Relaxed structures from a DFT study of S on N's site at the intrinsic stacking fault on (111) in BN (F-43m)

They can include metastable forms and reference structures, such as a clean host or a free molecule. Learned potentials proposed many of the starting structures, and made any amorphous part.

A guest at one site (B132N131S, charge +1), relaxed in r2SCAN:
264
Lattice="7.6573 -4.4209 0 0 8.8419 0 0 0 22.9619" pbc="T T T"
N 3.83 -2.211 1.539
N 6.382 -2.211 1.539
N 0.001 0 1.539
N 2.553 0 1.539
N 5.106 0 1.539
N 1.277 2.21 1.539
N 3.83 2.21 1.539
N 6.382 2.21 1.539
N 0.001 4.42 1.539
N 2.554 4.42 1.539
N 5.106 4.421 1.539
N 1.277 6.631 1.539
B 5.106 -2.947 2.056
B 1.277 -0.737 2.056
B 3.829 -0.737 2.056
B 6.382 -0.737 2.056
B 0.001 1.473 2.056
B 2.554 1.473 2.056
B 5.106 1.474 2.056
B 1.277 3.684 2.056
B 3.83 3.684 2.056
B 6.382 3.684 2.056
B 0.001 5.894 2.056
B 2.554 5.894 2.056
N 5.105 -2.947 3.62
N 1.277 -0.737 3.619
N 3.829 -0.737 3.619
N 6.381 -0.737 3.62
N 0.001 1.474 3.619
N 2.554 1.474 3.619
N 5.107 1.474 3.62
N 1.277 3.683 3.619
N 3.83 3.684 3.62
N 6.383 3.684 3.619
N 0.001 5.894 3.62
N 2.553 5.894 3.62
B 6.381 -3.684 4.133
B 2.554 -1.475 4.133
B 5.104 -1.473 4.134
B 1.277 0.737 4.133
B 3.83 0.737 4.133
B 6.382 0.737 4.135
B 0 2.947 4.133
B 2.554 2.947 4.133
B 5.107 2.948 4.134
B 1.277 5.156 4.134
B 3.83 5.157 4.135
B 0.001 7.367 4.133
N 6.381 -3.684 5.7
N 5.103 -1.472 5.701
N 1.277 0.737 5.7
N 3.831 0.737 5.7
N 6.382 0.737 5.705
N 0 2.948 5.7
N 2.555 2.948 5.7
N 5.108 2.948 5.701
N 1.277 5.155 5.701
N 3.83 5.157 5.705
N 0.001 7.366 5.7
N 2.553 7.366 5.7
B 3.829 -2.211 6.216
B 6.378 -2.208 6.21
B 2.555 -0.001 6.209
B 5.105 0.001 6.216
B 1.277 2.212 6.209
B 3.834 2.213 6.21
B 6.383 2.21 6.216
B 0.001 4.42 6.216
B 2.554 4.42 6.216
B 5.107 4.421 6.216
B 7.656 4.42 6.209
B 1.277 6.626 6.21
N 3.828 -2.211 7.79
N 6.374 -2.206 7.777
N 2.556 -0.002 7.777
N 5.105 0.001 7.79
N 1.277 2.213 7.777
N 3.838 2.215 7.777
N 6.384 2.21 7.79
N 0 4.419 7.79
N 2.554 4.419 7.79
N 5.107 4.422 7.79
N 7.656 4.419 7.777
N 1.277 6.622 7.777
B 5.103 -2.946 8.301
B 7.643 -2.939 8.269
B 3.83 -0.737 8.301
B 6.379 -0.735 8.301
B 2.569 1.482 8.269
B 5.109 1.475 8.301
B 1.277 3.684 8.301
B 3.833 3.686 8.301
B 6.382 3.684 8.301
B 0.001 5.89 8.301
B 2.554 5.89 8.301
B 1.277 8.087 8.269
N 7.641 -2.937 9.833
N 2.571 1.484 9.833
N 1.277 8.084 9.833
N 5.103 -2.945 9.877
N 3.828 -0.736 9.883
N 6.378 -0.736 9.877
N 5.109 1.476 9.877
N 1.277 3.682 9.883
N 3.833 3.685 9.877
N 6.384 3.685 9.883
N 0.002 5.89 9.877
N 2.553 5.89 9.877
B 1.277 0.737 10.179
B 5.103 -1.472 10.404
B 7.649 -1.464 10.391
B 3.843 0.739 10.391
B 6.382 0.737 10.4
B 5.109 2.949 10.404
B 7.654 2.934 10.391
B 2.562 2.957 10.391
B 1.277 5.154 10.404
B 3.83 5.157 10.4
B 6.369 5.16 10.391
B 2.558 7.355 10.391
N 5.097 -1.469 11.99
N 7.628 -1.442 11.992
S 1.277 0.737 11.98
N 3.872 0.747 11.992
N 6.382 0.737 11.986
N 7.646 2.905 11.992
N 2.584 2.979 11.992
N 5.115 2.952 11.99
N 1.277 5.147 11.99
N 3.83 5.157 11.986
N 6.34 5.168 11.992
N 2.566 7.326 11.992
B 3.837 -0.741 12.531
B 6.361 -0.713 12.524
B 7.648 1.443 12.524
B 5.137 1.48 12.524
B 1.277 3.692 12.531
B 3.851 3.708 12.524
B 6.375 3.68 12.531
B 2.564 5.864 12.524
B 5.074 5.9 12.524
B 7.48 -2.844 12.593
B 2.732 1.576 12.593
B 1.277 7.899 12.593
N 7.629 -2.931 14.125
N 3.827 -0.736 14.1
N 6.376 -0.731 14.099
N 2.583 1.49 14.125
N 5.114 1.476 14.099
N 7.656 1.465 14.099
N 1.277 3.681 14.1
N 3.836 3.69 14.099
N 6.384 3.685 14.1
N 2.556 5.886 14.099
N 5.097 5.897 14.099
N 1.277 8.071 14.125
B 5.104 -1.473 14.631
B 7.651 -1.458 14.645
B 1.277 0.737 14.636
B 3.847 0.735 14.645
B 6.382 0.737 14.634
B 5.108 2.948 14.631
B 7.648 2.932 14.645
B 2.561 2.963 14.645
B 1.277 5.155 14.631
B 3.83 5.157 14.634
B 6.364 5.156 14.645
B 2.564 7.353 14.645
N 5.106 -1.474 16.184
N 1.277 0.737 16.177
N 3.835 0.735 16.188
N 6.382 0.737 16.186
N 5.106 2.947 16.184
N 7.654 2.943 16.188
N 0 2.952 16.188
N 2.555 2.952 16.188
N 1.277 5.158 16.184
N 3.83 5.157 16.186
N 6.377 5.156 16.188
N 2.557 7.364 16.188
B 3.832 -2.213 16.714
B 6.38 -2.21 16.713
B 2.557 -0.002 16.71
B 5.109 -0.002 16.714
B 1.277 2.215 16.71
B 3.832 2.211 16.713
B 6.379 2.208 16.714
B 0.001 4.424 16.714
B 2.554 4.424 16.714
B 5.103 4.419 16.714
B 7.655 4.418 16.71
B 1.277 6.629 16.713
N 3.831 -2.211 18.265
N 6.382 -2.211 18.264
N 0.001 0 18.261
N 2.553 0 18.261
N 5.107 -0.001 18.265
N 1.277 2.21 18.261
N 3.83 2.21 18.264
N 6.381 2.21 18.265
N 0.001 4.422 18.265
N 2.553 4.422 18.265
N 5.105 4.42 18.265
N 1.277 6.631 18.264
B 5.106 -2.948 18.789
B 1.277 -0.737 18.787
B 3.83 -0.738 18.788
B 6.382 -0.737 18.789
B 0.001 1.473 18.787
B 2.554 1.473 18.787
B 5.106 1.473 18.789
B 1.277 3.685 18.788
B 3.829 3.684 18.789
B 6.381 3.683 18.788
B 0.001 5.894 18.789
B 2.554 5.895 18.789
N 5.106 -2.948 20.343
N 1.277 -0.737 20.341
N 3.83 -0.737 20.342
N 6.382 -0.737 20.343
N 0.001 1.473 20.341
N 2.553 1.473 20.341
N 5.106 1.473 20.343
N 1.277 3.684 20.342
N 3.83 3.684 20.343
N 6.382 3.684 20.342
N 0.001 5.895 20.343
N 2.554 5.895 20.343
B 6.382 -3.684 20.864
B 2.553 -1.474 20.864
B 5.106 -1.474 20.864
B 1.277 0.737 20.863
B 3.83 0.737 20.864
B 6.382 0.737 20.864
B 0.001 2.947 20.864
B 2.553 2.947 20.864
B 5.106 2.947 20.864
B 1.277 5.157 20.864
B 3.83 5.157 20.864
B 0.001 7.368 20.864
N 6.382 -3.684 22.421
N 2.553 -1.474 22.421
N 5.106 -1.474 22.421
N 1.277 0.737 22.421
N 3.83 0.737 22.421
N 6.382 0.737 22.421
N 0.001 2.947 22.421
N 2.554 2.947 22.421
N 5.106 2.947 22.421
N 1.277 5.157 22.421
N 3.83 5.157 22.421
N 0.001 7.368 22.421
B 3.83 -2.211 22.94
B 6.382 -2.211 22.94
B 0.001 0 22.94
B 2.553 0 22.94
B 5.106 0 22.94
B 1.277 2.21 22.94
B 3.83 2.21 22.94
B 6.382 2.21 22.94
B 0.001 4.421 22.94
B 2.554 4.421 22.94
B 5.106 4.421 22.94
B 1.277 6.631 22.94

A guest at one site (B132N131S, charge +1), relaxed in r2SCAN:
264
Lattice="7.6573 -4.4209 0 0 8.8419 0 0 0 22.9619" pbc="T T T"
N 3.829 -2.211 1.543
N 6.382 -2.211 1.543
N 0.001 -0.001 1.543
N 2.553 -0.001 1.543
N 5.105 -0.001 1.543
N 1.277 2.21 1.543
N 3.829 2.21 1.543
N 6.382 2.21 1.543
N 0.001 4.42 1.543
N 2.553 4.42 1.543
N 5.105 4.42 1.543
N 1.277 6.631 1.543
B 5.105 -2.948 2.063
B 1.277 -0.737 2.063
B 3.829 -0.737 2.063
B 6.382 -0.737 2.062
B 0.001 1.473 2.063
B 2.553 1.473 2.063
B 5.105 1.473 2.063
B 1.277 3.683 2.063
B 3.829 3.683 2.063
B 6.382 3.683 2.062
B 0.001 5.894 2.063
B 2.553 5.894 2.062
N 5.105 -2.948 3.623
N 1.277 -0.738 3.623
N 3.829 -0.738 3.623
N 6.381 -0.737 3.623
N 0.001 1.473 3.623
N 2.553 1.473 3.623
N 5.105 1.473 3.623
N 1.277 3.683 3.623
N 3.829 3.683 3.623
N 6.382 3.684 3.623
N 0.001 5.894 3.623
N 2.553 5.894 3.623
B 6.382 -3.685 4.14
B 2.553 -1.475 4.14
B 5.105 -1.474 4.14
B 1.277 0.736 4.14
B 3.829 0.736 4.14
B 6.382 0.736 4.14
B 0 2.947 4.14
B 2.553 2.947 4.14
B 5.106 2.947 4.14
B 1.277 5.157 4.14
B 3.829 5.157 4.14
B 0.001 7.368 4.14
N 6.382 -3.684 5.704
N 5.105 -1.474 5.704
N 1.277 0.736 5.704
N 3.829 0.736 5.704
N 6.382 0.736 5.704
N 0 2.947 5.704
N 2.553 2.947 5.704
N 5.106 2.947 5.704
N 1.277 5.157 5.704
N 3.829 5.157 5.704
N 0.001 7.368 5.704
N 2.553 7.367 5.704
B 6.381 -2.211 6.218
B 0 -0.001 6.218
B 2.553 -0.001 6.218
B 5.106 -0.001 6.218
B 1.276 2.21 6.218
B 3.83 2.21 6.218
B 6.382 2.21 6.218
B 0 4.421 6.218
B 2.553 4.421 6.218
B 5.106 4.421 6.218
B 1.277 6.63 6.218
B 3.829 6.63 6.218
N 6.38 -2.21 7.786
N 2.553 -0.002 7.784
N 5.106 -0.001 7.786
N 7.656 0 7.786
N 1.275 2.211 7.784
N 3.831 2.211 7.784
N 6.383 2.211 7.786
N 2.553 4.421 7.786
N 5.107 4.421 7.786
N 1.277 6.629 7.786
N 3.829 6.629 7.786
N 0 8.841 7.786
B 5.105 -2.948 8.3
B 7.655 -2.947 8.295
B 3.83 -0.741 8.295
B 6.382 -0.737 8.3
B 2.553 1.473 8.291
B 5.109 1.474 8.295
B 1.274 3.686 8.295
B 3.832 3.686 8.295
B 6.382 3.684 8.3
B 0.001 5.894 8.3
B 2.553 5.894 8.3
B 1.276 8.101 8.295
N 5.106 -2.948 9.873
N 7.652 -2.947 9.864
N 3.831 -0.743 9.864
N 6.383 -0.738 9.874
N 2.553 1.473 9.858
N 5.111 1.474 9.864
N 1.273 3.688 9.864
N 3.833 3.688 9.864
N 6.38 3.683 9.874
N 0.001 5.894 9.873
N 2.553 5.896 9.874
N 1.275 8.099 9.864
B 2.553 -1.474 10.388
B 5.109 -1.477 10.389
B 1.261 0.727 10.358
B 3.845 0.727 10.358
B 6.386 0.735 10.389
B 0.001 2.947 10.388
B 5.105 2.947 10.388
B 7.655 2.944 10.389
B 2.553 2.965 10.358
B 1.276 5.161 10.389
B 3.83 5.161 10.389
B 6.378 5.156 10.389
N 1.259 0.726 11.935
N 3.847 0.726 11.935
N 2.553 2.967 11.935
N 2.553 -1.472 11.982
N 5.109 -1.476 11.978
N 6.385 0.735 11.978
N 0.002 2.946 11.982
N 5.104 2.946 11.982
N 7.655 2.944 11.978
N 1.277 5.161 11.978
N 3.83 5.161 11.978
N 6.378 5.155 11.978
B 2.553 1.473 12.283
B 7.645 -2.951 12.494
B 5.105 -2.948 12.504
B 3.838 -0.748 12.494
B 6.384 -0.739 12.506
B 5.119 1.47 12.494
B 1.273 3.697 12.494
B 3.833 3.697 12.494
B 6.379 3.682 12.506
B 0.001 5.894 12.504
B 2.553 5.897 12.506
B 1.268 8.094 12.494
N 7.615 -2.958 14.094
N 5.105 -2.948 14.091
N 3.86 -0.769 14.094
N 6.391 -0.743 14.091
S 2.553 1.473 14.085
N 5.148 1.463 14.094
N 1.264 3.726 14.094
N 3.842 3.726 14.094
N 6.373 3.678 14.091
N 0.001 5.894 14.091
N 2.553 5.904 14.091
N 1.246 8.073 14.094
B 5.128 -1.497 14.622
B 7.651 -1.47 14.627
B 6.413 0.728 14.622
B 7.636 2.924 14.622
B 5.112 2.951 14.627
B 6.351 5.149 14.622
B 1.268 5.188 14.622
B 3.838 5.188 14.622
B 2.553 7.36 14.627
B 1.099 0.633 14.692
B 4.007 0.633 14.692
B 2.553 3.152 14.692
N 2.553 -1.473 16.182
N 5.114 -1.479 16.186
N 1.249 0.72 16.213
N 3.857 0.72 16.213
N 6.39 0.731 16.186
N 0.002 2.946 16.182
N 5.104 2.946 16.182
N 7.649 2.942 16.186
N 2.553 2.979 16.213
N 1.277 5.167 16.186
N 3.829 5.167 16.186
N 6.373 5.152 16.186
B 3.834 -2.209 16.714
B 6.381 -2.216 16.714
B 2.553 -0.015 16.721
B 5.128 -0.014 16.736
B 1.264 2.217 16.721
B 3.842 2.217 16.721
B 6.382 2.205 16.714
B 0.005 4.423 16.714
B 2.553 4.447 16.736
B 5.101 4.423 16.714
B 7.635 4.407 16.736
B 1.272 6.633 16.714
N 3.83 -2.209 18.267
N 6.383 -2.213 18.267
N 2.553 -0.002 18.267
N 5.114 -0.006 18.277
N 1.276 2.21 18.267
N 3.83 2.21 18.267
N 6.38 2.208 18.267
N 0.003 4.42 18.267
N 2.553 4.43 18.277
N 5.103 4.42 18.267
N 7.649 4.415 18.277
N 1.276 6.633 18.267
B 5.105 -2.948 18.794
B 7.655 -2.949 18.797
B 3.832 -0.739 18.797
B 6.387 -0.74 18.799
B 2.553 1.473 18.793
B 5.108 1.472 18.797
B 1.277 3.687 18.797
B 3.829 3.687 18.797
B 6.377 3.681 18.799
B 0.001 5.894 18.794
B 2.553 5.9 18.799
B 1.274 8.103 18.797
N 5.105 -2.948 20.346
N 1.276 -0.737 20.348
N 3.829 -0.737 20.348
N 6.384 -0.739 20.349
N 0 1.473 20.348
N 2.553 1.473 20.345
N 5.105 1.473 20.348
N 1.277 3.684 20.348
N 3.829 3.684 20.348
N 6.379 3.682 20.349
N 0.001 5.894 20.346
N 2.553 5.897 20.349
B 2.553 -1.474 20.873
B 5.106 -1.475 20.872
B 1.277 0.736 20.871
B 3.829 0.736 20.871
B 6.382 0.736 20.872
B 0.001 2.946 20.873
B 2.553 2.947 20.871
B 5.105 2.946 20.873
B 1.277 5.158 20.872
B 3.829 5.158 20.872
B 6.381 5.157 20.872
B 0 7.367 20.872
N 6.381 -3.685 22.426
N 2.553 -1.474 22.427
N 5.106 -1.474 22.426
N 1.277 0.736 22.426
N 3.829 0.736 22.426
N 6.382 0.736 22.426
N 0.001 2.946 22.427
N 2.553 2.946 22.426
N 5.105 2.946 22.427
N 1.277 5.157 22.426
N 3.829 5.157 22.426
N 0 7.367 22.426
B 3.829 -2.211 22.948
B 6.382 -2.211 22.948
B 0.001 -0.001 22.947
B 2.553 0 22.948
B 5.105 -0.001 22.947
B 1.277 2.21 22.948
B 3.829 2.21 22.948
B 6.382 2.21 22.948
B 0.001 4.42 22.948
B 2.553 4.42 22.947
B 5.105 4.42 22.948
B 1.277 6.631 22.948

A guest at one site (B132N131S, charge +1), relaxed in r2SCAN:
264
Lattice="7.6573 -4.4209 0 0 8.8419 0 0 0 22.9619" pbc="T T T"
N 3.829 -2.211 1.536
N 6.381 -2.21 1.536
N 0.001 0 1.535
N 2.553 0 1.536
N 5.105 0 1.535
N 1.276 2.211 1.536
N 3.829 2.211 1.536
N 6.382 2.211 1.536
N 0 4.421 1.536
N 2.553 4.42 1.535
N 5.106 4.421 1.536
N 1.277 6.631 1.536
B 1.277 -0.738 2.05
B 3.829 -0.738 2.05
B 0 1.474 2.05
B 2.553 1.474 2.05
B 5.106 1.474 2.05
B 1.276 3.684 2.05
B 3.83 3.684 2.05
B 5.105 -2.947 2.051
B 6.38 -0.736 2.05
B 6.383 3.685 2.05
B 0 5.895 2.051
B 2.553 5.893 2.05
N 5.105 -2.947 3.62
N 7.656 -2.947 3.617
N 3.829 -0.738 3.617
N 6.379 -0.736 3.617
N 2.553 1.474 3.617
N 5.107 1.474 3.617
N 1.275 3.685 3.617
N 3.83 3.685 3.617
N 6.384 3.685 3.617
N 0 5.895 3.62
N 2.553 5.892 3.617
N 1.277 8.103 3.617
B 6.382 -3.684 4.132
B 5.105 -1.474 4.132
B 7.653 -1.471 4.126
B 1.275 0.736 4.126
B 3.831 0.736 4.126
B 6.381 0.737 4.132
B 2.553 2.949 4.126
B 5.11 2.95 4.126
B 1.276 5.157 4.132
B 3.83 5.157 4.132
B 0.001 7.368 4.132
B 2.553 7.363 4.126
N 6.382 -3.683 5.706
N 5.104 -1.474 5.706
N 7.65 -1.469 5.694
N 1.274 0.735 5.695
N 3.832 0.735 5.695
N 6.381 0.738 5.706
N 2.553 2.951 5.695
N 5.113 2.952 5.694
N 1.276 5.157 5.706
N 3.83 5.157 5.706
N 0.001 7.368 5.706
N 2.553 7.36 5.694
B 6.379 -2.21 6.217
B 2.553 -0.018 6.187
B 5.108 -0.001 6.216
B 7.656 0.002 6.217
B 1.261 2.219 6.187
B 3.844 2.219 6.187
B 6.384 2.211 6.217
B 2.553 4.424 6.216
B 5.107 4.423 6.217
B 7.655 4.42 6.216
B 1.276 6.629 6.217
B 3.83 6.629 6.217
N 3.83 -2.211 7.794
N 6.38 -2.211 7.794
N 2.553 -0.021 7.753
N 5.109 -0.002 7.795
N 1.259 2.221 7.753
N 3.847 2.221 7.753
N 6.383 2.21 7.794
N 0 4.422 7.794
N 2.553 4.425 7.795
N 5.105 4.422 7.794
N 7.654 4.419 7.795
N 1.276 6.631 7.794
B 2.553 1.474 8.093
B 7.643 -2.954 8.304
B 5.105 -2.947 8.312
B 3.842 -0.746 8.304
B 6.387 -0.74 8.316
B 5.12 1.467 8.304
B 1.275 3.7 8.304
B 3.83 3.7 8.304
B 6.376 3.681 8.316
B 0 5.895 8.312
B 2.553 5.901 8.316
B 1.263 8.096 8.304
N 7.615 -2.955 9.891
N 5.105 -2.947 9.886
N 3.857 -0.77 9.891
N 6.39 -0.742 9.889
S 2.553 1.474 9.88
N 5.148 1.466 9.891
N 1.261 3.725 9.891
N 3.844 3.725 9.891
N 6.373 3.679 9.889
N 0 5.895 9.886
N 2.553 5.904 9.889
N 1.249 8.071 9.891
B 5.125 -1.498 10.42
B 7.649 -1.469 10.429
B 6.413 0.732 10.42
B 7.637 2.923 10.42
B 5.114 2.952 10.429
B 1.265 5.187 10.42
B 3.84 5.187 10.42
B 6.35 5.152 10.42
B 2.553 7.359 10.429
B 1.099 0.634 10.488
B 4.007 0.634 10.488
B 2.553 3.152 10.488
N 2.553 -1.471 11.998
N 5.111 -1.48 11.996
N 1.247 0.72 12.022
N 3.858 0.72 12.022
N 6.39 0.735 11.996
N 0.002 2.946 11.998
N 5.103 2.946 11.998
N 7.651 2.941 11.996
N 2.553 2.981 12.022
N 1.274 5.166 11.996
N 3.831 5.166 11.996
N 6.373 5.156 11.996
B 5.105 -2.947 12.535
B 7.64 -2.946 12.547
B 3.836 -0.753 12.547
B 6.383 -0.738 12.533
B 2.553 1.474 12.538
B 5.123 1.475 12.547
B 1.266 3.698 12.547
B 3.839 3.698 12.547
B 6.38 3.683 12.533
B 0 5.895 12.535
B 2.553 5.897 12.533
B 1.269 8.089 12.547
N 5.105 -2.947 14.099
N 7.653 -2.946 14.102
N 3.83 -0.742 14.102
N 6.381 -0.737 14.098
N 2.553 1.474 14.091
N 5.11 1.475 14.102
N 1.273 3.687 14.102
N 3.833 3.687 14.102
N 6.382 3.684 14.098
N 0 5.895 14.099
N 2.553 5.894 14.098
N 1.276 8.1 14.102
B 5.107 -1.476 14.63
B 7.655 -1.472 14.631
B 1.273 0.735 14.628
B 3.832 0.735 14.627
B 6.384 0.736 14.63
B 5.108 2.949 14.631
B 7.656 2.945 14.63
B 2.553 2.951 14.627
B 1.276 5.16 14.63
B 3.83 5.16 14.63
B 6.379 5.157 14.63
B 2.553 7.365 14.631
N 6.381 -3.685 16.18
N 2.553 -1.474 16.181
N 5.106 -1.474 16.18
N 1.277 0.737 16.177
N 3.829 0.737 16.177
N 6.382 0.736 16.18
N 0 2.948 16.181
N 2.553 2.947 16.177
N 5.106 2.948 16.181
N 1.276 5.158 16.18
N 3.829 5.158 16.18
N 0 7.368 16.18
B 3.829 -2.211 16.705
B 6.381 -2.211 16.705
B 0 0 16.704
B 2.553 0 16.703
B 5.106 0 16.704
B 1.276 2.211 16.703
B 3.829 2.211 16.703
B 6.381 2.21 16.705
B 0 4.421 16.705
B 2.553 4.422 16.704
B 5.105 4.421 16.705
B 1.276 6.631 16.705
N 3.829 -2.21 18.259
N 6.381 -2.211 18.259
N 0 0 18.258
N 2.553 0 18.257
N 5.105 0 18.258
N 1.277 2.21 18.257
N 3.829 2.21 18.257
N 6.381 2.21 18.259
N 0 4.421 18.259
N 2.553 4.421 18.258
N 5.105 4.421 18.259
N 1.276 6.631 18.259
B 5.105 -2.947 18.781
B 1.277 -0.737 18.78
B 3.829 -0.737 18.78
B 6.381 -0.737 18.78
B 0 1.474 18.78
B 2.553 1.474 18.779
B 5.105 1.474 18.78
B 1.277 3.684 18.78
B 3.829 3.684 18.78
B 6.381 3.684 18.78
B 0 5.895 18.781
B 2.553 5.894 18.78
N 5.105 -2.947 20.338
N 1.277 -0.737 20.337
N 3.829 -0.737 20.337
N 6.381 -0.737 20.337
N 0 1.474 20.337
N 2.553 1.474 20.337
N 5.105 1.474 20.337
N 1.277 3.684 20.337
N 3.829 3.684 20.337
N 6.382 3.684 20.337
N 0 5.895 20.338
N 2.553 5.894 20.337
B 6.381 -3.684 20.857
B 2.553 -1.474 20.857
B 5.105 -1.474 20.857
B 1.277 0.737 20.856
B 3.829 0.737 20.856
B 6.381 0.737 20.857
B 0 2.947 20.857
B 2.553 2.947 20.856
B 5.105 2.947 20.857
B 1.277 5.158 20.857
B 3.829 5.158 20.857
B 0 7.368 20.857
N 6.382 -3.684 22.417
N 2.553 -1.474 22.417
N 5.105 -1.474 22.417
N 1.277 0.737 22.417
N 3.829 0.737 22.417
N 6.381 0.737 22.417
N 0 2.947 22.417
N 2.553 2.947 22.417
N 5.105 2.947 22.417
N 1.277 5.158 22.417
N 3.829 5.158 22.417
N 0.001 7.368 22.417
B 3.829 -2.211 22.934
B 6.381 -2.21 22.934
B 0.001 0 22.934
B 2.553 0 22.934
B 5.105 0 22.934
B 1.276 2.21 22.934
B 3.829 2.21 22.934
B 6.382 2.211 22.934
B 0 4.421 22.934
B 2.553 4.421 22.934
B 5.105 4.421 22.934
B 1.277 6.631 22.934
